Orthorhombic PdCuAsSeS from first principles

PdCuAsSeS was built from PdCuAsSe2 (Cmc21; itself a constructed crystal) by replacing 50% of the Se by S in an ordered pattern.

Method
The geometry is from r2SCAN (VASP, 500 eV cutoff) under symmetry constraints. Values from the machine-learned potential MACE-MPA-0 follow a separate relaxation.

Computing times, on virtual CPUs of a shared AMD EPYC server
Method | k-points | One run
r2SCAN (VASP) | 8×5×8 | not given
r2SCAN (GPAW) | 8×5×8 | 14 min on 8 CPUs
mBEEF (VASP) | 8×5×8 | not given
MACE-MPA-0 | n/a | under 1 s on 1 CPU
PBEsol+DMFT (w2dynamics) | 10×6×10 | not given
One run is the wall time to compute the 10-atom cell from scratch, at fixed geometry with those k-points, plus any analysis of its bands, orbitals and charges, which differs between methods. DMFT's k-points and times are for primitive cells, which can have fewer atoms, and one run covers its bands and all the iterations of its loop.

The formation energy's elemental references include the S8 molecule. The density of states is a broadened average over interpolated bands, and can be 20% or more from the value at the Fermi level itself.

Structure
The crystal is orthorhombic (Cmc21). Its primitive cell in POSCAR format:
PdCuAsSeS
1.0
3.8441 0 0
0 0 5.9885
1.9221 -8.093 0
Cu As Se S Pd
2 2 2 2 2
Direct
0.0593 0.5149 0.8814
0.9407 0.0149 0.1186
0.2675 0.8981 0.465
0.7325 0.3981 0.535
0.0809 0.1243 0.8381
0.9191 0.6243 0.1619
0.3789 0.1315 0.2422
0.6211 0.6315 0.7578
0.3216 0.5073 0.3568
0.6784 0.0073 0.6432

Stability
At 0 K, MACE-MPA-0 finds no imaginary vibration in a supercell of 40 atoms. Its r2SCAN energy of mixing from PdCuAsSe2 and PdCuAsS2 in the Cmc21 structure is −5 meV/atom.

Properties
Formation energy (eV/atom): r2SCAN gives −0.361, MACE-MPA-0 gives −0.291
Volume per atom (Å³): r2SCAN gives 18.63, MACE-MPA-0 gives 19.23
Bulk modulus (GPa): MACE-MPA-0 gives 81
Density of states within 0.4 eV of E_F (states/eV per atom): r2SCAN gives 0.39

It has no band gap in r2SCAN. Dynamical mean-field theory (PBEsol+DMFT in w2dynamics; U = 5.1 eV and J = 0.7 eV on Pd d; a static U of 2 eV on As p and 3 eV on S p and 3 eV on Se p) describes the paramagnet at 600 K. Such results depend on U and J, and some true Mott insulators stay metals. The paramagnet is a Fermi liquid. It has a mass enhancement of 1.0 and no large unscreened d moment.